Relaxed point defects in Sr11InSb9 (Iba2)

Each is one defect in a periodic cell, named by the atoms that it adds and removes. Nearby atoms may have rearranged, and its site needn't be the most stable one. Unless it was free, the lattice is the bulk crystal's, which may come from another functional.

One Sb vacancy (In4Sb35Sr44, charge -1), relaxed in r2SCAN+rVV10:
83
Lattice="-12.4231 0 0 0 -13.1304 0 0 0 17.5726" pbc="T T T"
Sr -5.265 -10.219 0.342
Sr -11.481 -9.482 0.303
Sr -0.946 -3.677 0.326
Sr -7.123 -2.937 0.365
Sr -3.938 -0.753 0.831
Sr -2.287 -7.269 0.856
Sr -10.146 -5.875 0.872
Sr -8.393 -12.442 1.015
Sb -10.835 -11.613 3.065
Sr -1.973 -10.857 3.118
Sb -4.592 -8.117 3.084
Sb -7.82 -5.043 3.082
Sr -4.236 -4.286 3.14
Sr -10.477 -2.292 3.121
Sb -1.599 -1.521 3.05
Sb -5.732 -11.766 3.188
Sr -8.165 -8.828 3.151
Sb -11.991 -7.946 3.16
Sb -0.403 -5.199 3.171
Sb -6.595 -1.38 3.189
In -6.199 -6.573 5.026
In -0.007 -0.001 5.019
Sr -8.511 -12.363 5.424
Sr -2.304 -7.335 5.424
Sr -10.098 -5.808 5.438
Sr -3.888 -0.765 5.434
Sr -5.091 -10.145 5.916
Sr -11.31 -9.546 5.931
Sr -1.102 -3.584 5.904
Sr -7.32 -2.985 5.903
Sb -10.586 -1.823 6.445
Sb -1.831 -11.294 6.459
Sb -8.046 -8.425 6.469
Sb -4.373 -4.719 6.451
Sb -12.42 -6.567 7.502
Sb -6.211 -0.003 7.508
Sb -4.011 -8.888 8.677
Sb -8.404 -4.252 8.659
Sb -2.193 -2.336 8.705
Sr -12.413 -13.126 8.776
Sb -10.236 -10.77 8.779
Sr -6.212 -6.573 8.794
Sr -11.496 -3.629 9.14
Sr -7.117 -10.214 9.16
Sr -0.922 -9.492 9.181
Sr -5.303 -2.91 9.152
Sr -3.929 -12.416 9.675
Sr -10.149 -7.282 9.667
Sr -2.278 -5.834 9.651
Sr -8.509 -0.693 9.668
Sb -7.768 -8.055 11.814
Sb -4.615 -5.024 11.845
Sb -10.825 -1.523 11.846
Sb -1.601 -11.638 11.869
Sr -4.209 -8.843 11.898
Sb -12.013 -5.157 11.949
Sr -8.203 -4.242 11.887
Sr -1.911 -2.216 11.925
Sb -6.662 -11.762 11.985
Sr -10.5 -10.884 12.041
Sb -0.46 -7.885 11.952
Sb -5.823 -1.371 11.976
In -6.203 -6.545 13.78
In -12.303 -13.049 14.021
Sr -10.138 -7.271 14.106
Sr -3.908 -12.416 14.185
Sr -2.301 -5.759 14.205
Sr -8.534 -0.747 14.185
Sr -1.073 -9.578 14.635
Sr -7.351 -10.071 14.678
Sr -11.342 -3.521 14.679
Sr -5.097 -3.01 14.702
Sb -4.37 -8.375 15.232
Sb -8.049 -4.742 15.228
Sb -1.912 -1.927 15.218
Sb -6.245 -13.104 16.287
Sb -12.409 -6.575 16.278
Sb -2.144 -10.781 17.454
Sb -8.386 -8.98 17.539
Sr -6.245 -6.595 17.542
Sb -4.064 -4.274 17.537
Sb -10.218 -2.288 17.466
Sr -0.043 -0.04 17.532

One Sb vacancy (In4Sb35Sr44, charge +2, atomic moments summing to 0.4 μB), loosely relaxed in r2SCAN+rVV10:
83
Lattice="-12.4231 0 0 0 -13.1304 0 0 0 17.5726" pbc="T T T"
Sr -5.326 -10.235 0.324
Sr -7.096 -2.864 0.328
Sr -11.6 -9.314 0.647
Sr -2.502 -7.314 0.739
Sr -9.922 -5.774 0.722
Sr -0.826 -3.78 0.666
Sr -8.527 -12.347 0.828
Sr -3.902 -0.762 0.817
Sb -10.847 -11.497 3.098
Sr -2.262 -11.047 3.149
Sr -7.981 -8.891 3.131
Sb -4.641 -8.114 3.095
Sb -7.773 -4.995 3.089
Sr -4.424 -4.233 3.13
Sr -10.181 -2.1 3.149
Sb -1.582 -1.573 3.095
Sb -5.797 -11.76 3.169
Sb -0.027 -6.452 3.181
Sb -6.626 -1.353 3.173
In -12.418 -13.113 4.997
In -6.211 -6.552 5.037
Sr -8.59 -12.249 5.528
Sr -3.832 -0.873 5.546
Sr -2.595 -7.446 5.642
Sr -9.838 -5.653 5.629
Sr -11.402 -9.355 5.701
Sr -1.021 -3.755 5.672
Sr -5.14 -10.229 5.943
Sr -7.284 -2.883 5.941
Sb -1.826 -11.266 6.427
Sb -8.065 -8.408 6.446
Sb -10.6 -1.832 6.426
Sb -4.366 -4.692 6.453
Sb -0.007 -6.552 7.393
Sb -6.217 -13.119 7.512
Sb -10.252 -10.735 8.598
Sb -2.186 -2.373 8.588
Sr -0.006 -13.122 8.683
Sb -4.007 -8.871 8.668
Sb -8.424 -4.231 8.667
Sr -6.213 -6.548 8.804
Sr -0.897 -9.488 9.132
Sr -11.537 -3.615 9.118
Sr -7.138 -10.192 9.167
Sr -5.299 -2.912 9.178
Sr -10.161 -7.278 9.643
Sr -2.271 -5.83 9.649
Sr -3.947 -12.416 9.683
Sr -8.498 -0.686 9.672
Sb -7.819 -8.062 11.849
Sb -4.614 -5.038 11.848
Sb -1.591 -11.601 11.861
Sr -10.48 -10.859 11.883
Sr -4.198 -8.828 11.91
Sr -8.242 -4.267 11.908
Sr -1.951 -2.253 11.878
Sb -10.845 -1.494 11.862
Sb -6.645 -11.749 11.964
Sb -0.436 -7.918 11.97
Sb -12.002 -5.17 11.969
Sb -5.799 -1.348 11.964
In -0.012 -13.116 13.841
In -6.218 -6.554 13.774
Sr -3.904 -12.385 14.182
Sr -10.142 -7.342 14.203
Sr -2.303 -5.75 14.231
Sr -8.536 -0.719 14.189
Sr -7.339 -10.119 14.686
Sr -1.101 -9.546 14.731
Sr -11.341 -3.548 14.734
Sr -5.103 -2.98 14.681
Sb -4.393 -8.368 15.235
Sb -8.043 -4.733 15.235
Sb -10.612 -11.233 15.293
Sb -1.831 -1.873 15.292
Sb -6.219 -13.113 16.281
Sb -12.422 -6.554 16.362
Sb -2.185 -10.748 17.543
Sb -8.47 -8.878 17.522
Sr -6.213 -6.556 17.483
Sb -3.957 -4.229 17.512
Sb -10.239 -2.346 17.538
Sr -0.005 -13.117 17.559

One interstitial Sr atom (In4Sb36Sr45, charge +2), relaxed in r2SCAN+rVV10:
85
Lattice="-12.4231 0 0 0 -13.1304 0 0 0 17.5726" pbc="T T T"
Sr -0.012 -0.008 0.036
Sr -5.336 -10.246 0.346
Sr -11.564 -9.44 0.412
Sr -0.91 -3.704 0.422
Sr -7.103 -2.845 0.364
Sr -9.849 -5.76 0.453
Sr -2.499 -7.354 0.661
Sr -8.529 -12.359 0.83
Sr -3.919 -0.75 0.854
Sb -10.833 -11.574 3.096
Sr -2.199 -10.947 3.105
Sr -8.031 -8.925 3.135
Sb -0.352 -8.219 3.122
Sb -4.702 -8.125 3.1
Sb -1.28 -5.415 3.125
Sr -10.241 -2.056 3.146
Sb -1.589 -1.558 3.084
Sb -5.808 -11.743 3.201
Sb -7.986 -5.047 3.24
Sr -4.43 -4.311 3.153
Sb -6.667 -1.332 3.201
Sr -10.961 -6.055 4.222
In -0.025 -0.001 4.994
In -6.185 -6.627 5.071
Sr -3.88 -0.786 5.449
Sr -8.534 -12.244 5.523
Sr -2.508 -7.386 5.629
Sr -11.4 -9.56 5.846
Sr -1.133 -3.588 5.879
Sr -5.076 -10.211 5.97
Sr -7.253 -2.713 6.034
Sb -10.581 -1.809 6.444
Sb -1.832 -11.343 6.489
Sb -8.017 -8.511 6.481
Sb -4.465 -4.702 6.532
Sr -9.117 -5.547 6.567
Sb -12.191 -6.461 7.334
Sb -6.17 -13.063 7.555
Sr -12.363 -13.113 8.726
Sb -10.196 -10.73 8.714
Sb -3.959 -8.812 8.688
Sb -2.116 -2.341 8.725
Sb -8.249 -3.973 8.998
Sr -6.13 -6.485 9.089
Sr -7.076 -10.154 9.22
Sr -0.877 -9.502 9.159
Sr -11.448 -3.543 9.215
Sr -5.191 -2.84 9.24
Sr -2.168 -5.801 9.635
Sr -3.868 -12.391 9.692
Sr -8.397 -0.599 9.8
Sr -10.219 -7.304 9.869
Sb -1.557 -11.575 11.896
Sr -10.457 -10.876 11.942
Sr -4.137 -8.84 11.937
Sb -7.757 -8.041 11.894
Sb -4.542 -5.01 11.884
Sr -1.942 -2.226 11.948
Sb -10.797 -1.473 11.915
Sb -6.553 -11.696 12.019
Sb -0.436 -7.906 11.969
Sb -11.991 -5.165 11.983
Sb -5.71 -1.283 12.024
Sr -8.14 -4.189 12.093
In -6.145 -6.538 13.812
In -12.412 -13.112 13.863
Sr -10.132 -7.32 14.189
Sr -2.276 -5.753 14.227
Sr -8.512 -0.697 14.241
Sr -3.845 -12.319 14.293
Sr -7.319 -10.101 14.712
Sr -1.074 -9.541 14.707
Sr -11.325 -3.529 14.701
Sr -5.063 -2.93 14.715
Sb -10.59 -11.27 15.286
Sb -4.351 -8.392 15.254
Sb -8.014 -4.732 15.29
Sb -1.814 -1.837 15.281
Sb -6.214 -13.103 16.312
Sb -12.418 -6.562 16.327
Sb -2.251 -10.864 17.413
Sb -8.434 -8.86 17.52
Sr -6.158 -6.582 17.456
Sb -4.059 -4.185 17.511
Sb -10.23 -2.34 17.51

One interstitial Sr atom (In4Sb36Sr45, charge +1, atomic moments summing to 0.3 μB), relaxed in r2SCAN+rVV10:
85
Lattice="-12.4231 0 0 0 -13.1304 0 0 0 17.5726" pbc="T T T"
Sr -0.005 -13.127 0.039
Sr -5.337 -10.238 0.362
Sr -11.568 -9.425 0.431
Sr -7.099 -2.847 0.372
Sr -9.857 -5.707 0.46
Sr -0.863 -3.723 0.495
Sr -2.51 -7.362 0.674
Sr -8.517 -12.352 0.844
Sr -3.914 -0.754 0.864
Sb -10.811 -11.554 3.095
Sr -2.198 -10.953 3.11
Sb -4.707 -8.169 3.114
Sb -0.37 -8.222 3.143
Sr -10.215 -2.123 3.097
Sb -1.578 -1.534 3.081
Sb -5.805 -11.744 3.204
Sr -8.038 -8.865 3.153
Sb -1.417 -5.46 3.156
Sb -8.032 -5.059 3.232
Sr -4.495 -4.347 3.171
Sb -6.649 -1.348 3.207
Sr -11.027 -5.925 4.114
In -12.42 -13.126 4.98
In -6.171 -6.594 5.095
Sr -3.873 -0.796 5.449
Sr -8.516 -12.264 5.507
Sr -2.52 -7.402 5.657
Sr -11.377 -9.533 5.845
Sr -1.133 -3.586 5.869
Sr -5.075 -10.22 5.971
Sr -7.221 -2.773 6.021
Sb -10.558 -1.825 6.428
Sb -1.82 -11.34 6.491
Sb -7.996 -8.536 6.499
Sr -9.15 -5.582 6.494
Sb -4.376 -4.684 6.58
Sb -12.198 -6.458 7.323
Sb -6.166 -13.081 7.556
Sr -12.352 -13.113 8.702
Sb -10.202 -10.733 8.726
Sb -3.956 -8.834 8.704
Sb -2.101 -2.324 8.741
Sr -6.118 -6.493 9.017
Sb -8.25 -4.011 8.963
Sr -7.078 -10.166 9.225
Sr -0.87 -9.501 9.161
Sr -11.442 -3.545 9.206
Sr -5.184 -2.846 9.249
Sr -2.172 -5.79 9.619
Sr -3.86 -12.391 9.689
Sr -10.211 -7.301 9.85
Sr -8.402 -0.612 9.787
Sb -1.56 -11.575 11.909
Sr -10.46 -10.883 11.949
Sr -4.146 -8.829 11.938
Sb -7.759 -8.041 11.893
Sb -4.546 -5.018 11.881
Sb -10.789 -1.474 11.916
Sb -6.561 -11.701 12.024
Sb -0.442 -7.898 11.968
Sb -11.99 -5.162 11.978
Sr -1.932 -2.215 11.958
Sb -5.719 -1.285 12.027
Sr -8.142 -4.192 12.072
In -6.153 -6.535 13.813
In -12.413 -13.112 13.884
Sr -10.139 -7.321 14.187
Sr -2.283 -5.747 14.236
Sr -3.845 -12.316 14.303
Sr -8.539 -0.715 14.288
Sr -7.325 -10.103 14.718
Sr -1.076 -9.533 14.711
Sr -11.339 -3.535 14.702
Sr -5.069 -2.931 14.715
Sb -10.589 -11.239 15.29
Sb -4.355 -8.396 15.257
Sb -8.015 -4.721 15.282
Sb -1.82 -1.857 15.309
Sb -6.209 -13.101 16.32
Sb 0.001 -6.558 16.331
Sb -2.253 -10.866 17.408
Sb -10.193 -2.261 17.42
Sb -8.437 -8.847 17.525
Sr -6.16 -6.575 17.45
Sb -4.045 -4.182 17.516

One interstitial In atom (In5Sb36Sr44, charge +1), relaxed in r2SCAN+rVV10:
85
Lattice="-12.4231 0 0 0 -13.1304 0 0 0 17.5726" pbc="T T T"
Sr -0.007 -13.117 0.028
Sb -4.061 -4.154 0.018
Sr -5.37 -10.196 0.342
Sr -0.917 -3.684 0.346
Sr -11.584 -9.429 0.353
Sr -7.154 -2.833 0.421
Sr -8.771 -12.271 0.561
Sr -3.752 -0.743 0.649
Sr -2.312 -7.273 0.907
Sr -10.157 -5.803 0.86
Sb -7.671 -1.008 3.039
Sb -10.945 -11.504 3.068
Sb -6.576 -11.473 3.054
Sr -8.395 -8.697 3.116
Sb -4.635 -8.179 3.094
Sb -7.782 -4.999 3.085
Sr -10.645 -2.318 3.132
Sb -1.576 -1.527 3.128
Sr -1.922 -10.892 3.17
Sb -12.027 -7.934 3.2
Sb -0.425 -5.195 3.192
Sr -4.033 -4.241 3.231
In -5.124 -0.562 4.105
In -6.182 -6.574 4.986
In -12.361 -13.096 5.051
Sr -2.344 -7.442 5.498
Sr -10.018 -5.725 5.515
Sr -8.749 -12.258 5.606
Sr -5.122 -10.287 5.813
Sr -7.237 -2.893 5.786
Sr -11.307 -9.462 5.956
Sr -1.009 -3.784 6.008
Sr -3.097 -1.002 6.243
Sb -1.765 -11.209 6.519
Sb -8.016 -8.361 6.463
Sb -4.339 -4.796 6.488
Sb -10.597 -1.868 6.524
Sb -6.087 -0.052 7.352
Sb -12.395 -6.594 7.53
Sb -8.357 -4.207 8.632
Sb -10.192 -10.822 8.709
Sb -3.998 -8.957 8.657
Sr -6.181 -6.582 8.757
Sb -2.098 -2.472 8.889
Sr -12.379 -0.024 8.868
Sr -7.098 -10.191 9.124
Sr -0.881 -9.504 9.212
Sr -11.446 -3.673 9.232
Sr -5.271 -2.983 9.171
Sr -8.448 -0.73 9.607
Sr -10.106 -7.297 9.667
Sr -2.239 -5.903 9.716
Sr -3.98 -12.397 9.767
Sb -6.652 -11.776 11.947
Sb -1.59 -11.619 11.891
Sr -10.421 -10.863 11.925
Sr -4.253 -8.82 11.902
Sb -7.794 -8.086 11.87
Sb -4.609 -5.06 11.875
Sr -8.183 -4.302 11.898
Sb -10.799 -1.514 11.875
Sb -0.391 -7.962 12.003
Sb -11.965 -5.242 11.997
Sr -1.957 -2.306 12.026
Sb -5.797 -1.384 11.963
In -6.227 -6.546 13.827
In -12.413 -0.002 13.823
Sr -3.938 -12.36 14.191
Sr -2.301 -5.845 14.188
Sr -8.508 -0.798 14.21
Sr -10.105 -7.326 14.262
Sr -7.324 -10.122 14.673
Sr -1.147 -9.564 14.717
Sr -11.321 -3.591 14.686
Sr -5.113 -2.997 14.721
Sb -10.62 -11.288 15.24
Sb -4.404 -8.372 15.249
Sb -8.046 -4.686 15.255
Sb -1.842 -1.799 15.283
Sb -6.226 -13.11 16.314
Sb -0.039 -6.567 16.306
Sb -8.479 -8.805 17.426
Sb -2.255 -10.814 17.517
Sb -10.278 -2.355 17.456
Sr -6.226 -6.52 17.56

One interstitial In atom (In5Sb36Sr44, charge +3), relaxed in r2SCAN+rVV10:
85
Lattice="-12.4231 0 0 0 -13.1304 0 0 0 17.5726" pbc="T T T"
Sb -10.26 -2.379 0.005
Sr -12.422 -0.02 0.007
Sr -5.338 -10.258 0.275
Sr -11.55 -9.45 0.329
Sr -7.114 -2.804 0.296
Sr -2.529 -7.421 0.479
Sr -0.925 -3.736 0.47
Sr -9.875 -5.753 0.567
Sr -3.897 -0.738 0.795
Sr -8.524 -12.369 0.859
Sb -10.844 -11.483 3.089
Sr -2.214 -11.049 3.109
Sb -0.435 -8.322 3.086
Sb -4.613 -8.232 3.114
Sb -1.604 -5.664 3.102
Sb -1.563 -1.555 3.094
Sb -5.794 -11.646 3.18
Sr -8.139 -8.878 3.173
Sb -7.885 -4.833 3.23
Sr -4.433 -4.084 3.16
Sr -10.248 -2.174 3.213
Sb -6.66 -1.331 3.196
In -11.4 -6.101 4.028
In -12.405 -13.087 5.014
In -6.153 -6.56 4.993
Sr -8.563 -12.212 5.548
Sr -3.772 -0.84 5.595
Sr -11.356 -9.435 5.831
Sr -2.565 -7.489 5.753
Sr -1.034 -3.663 5.77
Sr -5.076 -10.263 6.019
Sr -7.23 -2.685 6.064
Sr -9.306 -5.497 6.231
Sb -1.811 -11.308 6.489
Sb -7.968 -8.447 6.488
Sb -4.392 -4.668 6.514
Sb -10.558 -1.742 6.482
Sb -12.245 -6.463 7.247
Sb -6.17 -13.056 7.551
Sb -2.149 -2.348 8.619
Sr -12.384 -13.088 8.737
Sb -10.181 -10.699 8.65
Sb -3.949 -8.822 8.697
Sr -6.149 -6.495 8.929
Sb -8.309 -4.07 8.873
Sr -7.069 -10.143 9.219
Sr -0.865 -9.502 9.156
Sr -11.468 -3.529 9.164
Sr -5.236 -2.865 9.251
Sr -2.195 -5.79 9.611
Sr -3.889 -12.379 9.699
Sr -8.432 -0.617 9.735
Sr -10.167 -7.246 9.751
Sb -1.552 -11.586 11.868
Sr -10.438 -10.835 11.903
Sr -4.171 -8.806 11.915
Sb -7.775 -8.028 11.861
Sb -0.41 -7.873 11.93
Sb -11.982 -5.132 11.943
Sb -4.559 -5.016 11.851
Sr -1.95 -2.233 11.898
Sb -10.815 -1.467 11.871
Sb -6.587 -11.694 12.004
Sr -8.176 -4.201 12.012
Sb -5.742 -1.282 12.001
In 0 -13.121 13.831
In -6.177 -6.518 13.775
Sr -10.137 -7.276 14.146
Sr -2.256 -5.733 14.183
Sr -8.496 -0.68 14.168
Sr -3.865 -12.328 14.253
Sr -1.082 -9.551 14.643
Sr -7.355 -10.079 14.696
Sr -11.316 -3.515 14.712
Sr -5.078 -2.943 14.678
Sb -10.592 -11.292 15.248
Sb -4.378 -8.368 15.209
Sb -8.034 -4.721 15.257
Sb -1.822 -1.858 15.269
Sb -6.235 -13.088 16.286
Sb -12.396 -6.541 16.315
Sb -2.234 -10.865 17.393
Sr -6.18 -6.547 17.419
Sb -4.065 -4.177 17.507
Sb -8.419 -8.837 17.557

One interstitial In atom (In5Sb36Sr44, charge -1), loosely relaxed in r2SCAN+rVV10:
85
Lattice="-12.4231 0 0 0 -13.1304 0 0 0 17.5726" pbc="T T T"
Sr -11.536 -9.444 0.338
Sr -0.823 -3.71 0.312
Sr -5.325 -10.296 0.41
Sr -3.563 -0.843 0.38
Sr -8.699 -12.27 0.632
Sr -6.957 -2.727 0.648
Sr -2.269 -7.312 0.861
Sr -10.072 -5.836 0.85
Sb -10.957 -11.411 3.07
Sr -1.936 -10.928 3.119
Sr -8.257 -8.82 3.115
Sb -4.567 -8.217 3.084
Sb -7.708 -5.08 3.071
Sr -3.948 -4.275 3.128
Sr -10.656 -2.344 3.098
Sb -1.574 -1.469 3.079
Sb -6.364 -11.658 3.185
Sb -11.999 -7.949 3.167
Sb -0.361 -5.187 3.163
In -5.081 -1.3 3.23
Sb -7.909 -0.883 3.209
In -12.339 -13.117 5.016
In -6.122 -6.607 4.98
Sr -2.294 -7.416 5.434
Sr -9.964 -5.71 5.507
Sr -8.754 -12.198 5.722
Sr -7.095 -2.805 5.704
Sr -5.097 -10.304 5.871
Sr -11.312 -9.454 5.926
Sr -1.011 -3.698 5.942
Sr -3.447 -0.95 6
Sb -1.768 -11.261 6.468
Sb -8.001 -8.381 6.462
Sb -4.299 -4.844 6.482
Sb -10.577 -1.882 6.516
Sb -6.162 -13.125 7.499
Sb -12.379 -6.583 7.5
Sb -8.36 -4.211 8.62
Sb -10.216 -10.804 8.719
Sb -4.004 -8.958 8.699
Sr -6.181 -6.586 8.709
Sr -12.395 -0.028 8.743
Sb -2.151 -2.404 8.768
Sr -5.293 -2.976 9.142
Sr -7.101 -10.21 9.161
Sr -0.896 -9.512 9.172
Sr -11.469 -3.675 9.194
Sr -2.269 -5.901 9.643
Sr -8.46 -0.748 9.639
Sr -10.108 -7.292 9.661
Sr -3.966 -12.418 9.755
Sb -1.565 -11.631 11.866
Sr -10.412 -10.874 11.921
Sr -4.242 -8.804 11.914
Sb -7.783 -8.086 11.872
Sb -4.589 -5.073 11.871
Sr -8.145 -4.327 11.892
Sr -1.954 -2.334 11.941
Sb -10.795 -1.533 11.859
Sb -6.652 -11.803 11.97
Sb -0.396 -7.966 11.97
Sb -11.976 -5.248 11.965
Sb -5.795 -1.407 11.968
In -12.393 -0.018 13.79
In -6.205 -6.556 13.867
Sr -3.927 -12.361 14.151
Sr -10.057 -7.341 14.246
Sr -2.327 -5.823 14.257
Sr -8.512 -0.84 14.251
Sr -11.299 -3.611 14.647
Sr -7.296 -10.153 14.686
Sr -1.107 -9.569 14.68
Sr -5.128 -3.016 14.719
Sb -10.589 -11.309 15.231
Sb -1.781 -1.853 15.205
Sb -4.373 -8.448 15.258
Sb -8.037 -4.664 15.303
Sb -6.196 -13.118 16.293
Sb -12.397 -6.594 16.279
Sb -8.427 -8.834 17.427
Sb -3.914 -4.325 17.408
Sb -10.166 -2.376 17.405
Sb -2.192 -10.83 17.455
Sr -6.197 -6.534 17.556
Sr -12.352 -0.011 17.568

One interstitial In atom (In5Sb36Sr44, charge -3), relaxed in r2SCAN+rVV10:
85
Lattice="-12.4231 0 0 0 -13.1304 0 0 0 17.5726" pbc="T T T"
Sr -6.209 -6.598 0.017
Sr -0.003 -0.041 0.115
Sr -11.528 -9.527 0.348
Sr -0.948 -3.678 0.347
Sr -5.293 -10.23 0.364
Sr -7.12 -2.937 0.406
Sr -2.373 -7.346 0.784
Sr -10.14 -5.894 0.782
Sr -8.482 -12.407 0.877
Sr -3.965 -0.772 0.903
Sb -7.839 -5.141 2.938
Sb -10.851 -11.645 2.954
Sb -4.642 -8.147 2.971
Sb -1.596 -1.551 3.012
Sr -2.118 -10.787 3.06
Sr -8.018 -8.823 3.111
Sb -12.262 -8.049 3.088
Sb -0.715 -5.313 3.089
Sr -10.403 -2.27 3.075
Sb -5.801 -11.788 3.16
Sr -4.354 -4.531 3.169
Sb -6.695 -1.392 3.215
Sr -10.48 -5.935 4.94
In -12.396 -0.042 4.981
Sr -3.927 -0.706 5.338
Sr -8.588 -12.415 5.426
Sr -2.491 -7.407 5.44
In -6.913 -6.148 5.535
Sr -11.415 -9.665 5.821
Sr -5.189 -10.055 5.883
Sr -1.15 -3.641 5.88
Sr -7.262 -2.879 6.088
Sb -10.475 -2.513 6.288
Sb -1.987 -11.204 6.352
Sb -8.201 -8.662 6.364
Sb -4.397 -4.724 6.487
Sb -0.106 -6.717 7.429
Sb -6.177 -13.002 7.515
In -9.03 -5.315 7.523
Sr -12.256 -0.132 8.25
Sb -10.267 -10.875 8.737
Sb -4.125 -8.749 8.74
Sb -1.961 -2.368 8.764
Sr -6.312 -6.362 8.995
Sr -1.028 -9.544 9.066
Sr -7.14 -10.111 9.158
Sr -11.31 -3.721 9.196
Sr -5.007 -2.744 9.207
Sb -7.977 -3.46 9.286
Sr -3.838 -12.291 9.589
Sr -10.31 -7.513 9.643
Sr -2.268 -5.845 9.615
Sr -8.293 -0.431 9.942
Sb -1.607 -11.568 11.928
Sr -10.611 -10.891 11.923
Sr -4.207 -8.807 11.936
Sb -7.844 -8.031 11.889
Sb -4.563 -5.001 11.933
Sr -1.894 -2.179 11.938
Sb -10.766 -1.522 11.946
Sb -6.43 -11.628 12.009
Sb -0.452 -7.99 11.95
Sb -11.971 -5.261 11.978
Sr -8.248 -4.389 12.148
Sb -5.566 -1.215 12.052
In -6.18 -6.556 13.868
In -12.408 -0.017 13.86
Sr -10.135 -7.383 14.236
Sr -2.294 -5.805 14.191
Sr -3.825 -12.316 14.319
Sr -8.532 -0.765 14.284
Sr -7.325 -10.134 14.698
Sr -1.106 -9.553 14.7
Sr -11.345 -3.597 14.68
Sr -5.077 -2.948 14.721
Sb -10.591 -11.301 15.252
Sb -4.365 -8.405 15.267
Sb -1.819 -1.845 15.271
Sb -8.068 -4.76 15.355
Sb -0.028 -6.598 16.273
Sb -6.21 -0.004 16.305
Sb -2.22 -10.903 17.376
Sb -10.219 -2.352 17.417
Sb -8.433 -8.903 17.463
Sb -4.052 -4.233 17.501

One interstitial In atom (In5Sb36Sr44, charge +2, atomic moments summing to 0.5 μB), relaxed in r2SCAN+rVV10:
85
Lattice="-12.4231 0 0 0 -13.1304 0 0 0 17.5726" pbc="T T T"
Sr -12.42 -0.015 0.033
Sr -5.348 -10.244 0.311
Sr -11.562 -9.452 0.344
Sr -7.109 -2.824 0.323
Sr -0.921 -3.714 0.436
Sr -2.54 -7.398 0.521
Sr -9.898 -5.769 0.584
Sr -3.913 -0.738 0.826
Sr -8.517 -12.375 0.878
Sb -10.84 -11.492 3.085
Sr -2.209 -11.003 3.111
Sb -4.667 -8.201 3.094
Sb -0.421 -8.248 3.078
Sb -1.511 -5.572 3.073
Sr -4.443 -4.156 3.15
Sb -1.556 -1.547 3.081
Sb -5.801 -11.696 3.185
Sr -8.121 -8.823 3.168
Sb -7.84 -4.956 3.181
Sr -10.227 -2.228 3.214
Sb -6.647 -1.322 3.19
In -11.356 -6.049 4.058
In -12.397 -13.091 4.995
In -6.143 -6.576 5.022
Sr -8.548 -12.215 5.515
Sr -3.79 -0.823 5.543
Sr -2.554 -7.448 5.684
Sr -11.34 -9.408 5.819
Sr -1.025 -3.643 5.787
Sr -5.079 -10.235 5.983
Sr -7.221 -2.721 6.029
Sr -9.299 -5.525 6.234
Sb -1.807 -11.305 6.473
Sb -7.963 -8.456 6.498
Sb -4.392 -4.67 6.514
Sb -10.545 -1.744 6.481
Sb -12.267 -6.47 7.298
Sb -6.172 -13.065 7.538
Sb -2.142 -2.34 8.641
Sr -12.385 -13.087 8.712
Sb -10.196 -10.704 8.664
Sb -3.96 -8.827 8.692
Sr -6.157 -6.5 8.921
Sb -8.307 -4.064 8.869
Sr -0.871 -9.488 9.141
Sr -7.079 -10.153 9.211
Sr -11.471 -3.541 9.167
Sr -5.231 -2.863 9.237
Sr -2.207 -5.793 9.608
Sr -3.885 -12.384 9.684
Sr -8.442 -0.621 9.723
Sr -10.175 -7.257 9.756
Sb -1.564 -11.576 11.872
Sr -10.455 -10.844 11.903
Sr -4.176 -8.806 11.916
Sb -7.779 -8.034 11.87
Sb -0.425 -7.88 11.937
Sb -4.567 -5.018 11.858
Sr -1.944 -2.227 11.899
Sb -10.811 -1.474 11.879
Sb -6.591 -11.697 12.003
Sb -11.988 -5.14 11.952
Sr -8.17 -4.204 12.013
Sb -5.746 -1.285 11.998
In -0.001 -13.116 13.831
In -6.181 -6.523 13.793
Sr -10.14 -7.286 14.16
Sr -2.266 -5.736 14.189
Sr -8.5 -0.685 14.179
Sr -3.869 -12.326 14.258
Sr -7.35 -10.089 14.704
Sr -1.089 -9.546 14.659
Sr -11.312 -3.522 14.71
Sr -5.082 -2.941 14.682
Sb -4.384 -8.373 15.224
Sb -10.598 -11.288 15.251
Sb -8.035 -4.723 15.267
Sb -1.819 -1.846 15.261
Sb -6.235 -13.092 16.294
Sb -12.411 -6.547 16.314
Sb -2.245 -10.865 17.401
Sb -8.436 -8.847 17.541
Sr -6.192 -6.55 17.471
Sb -4.058 -4.18 17.493
Sb -10.251 -2.374 17.569
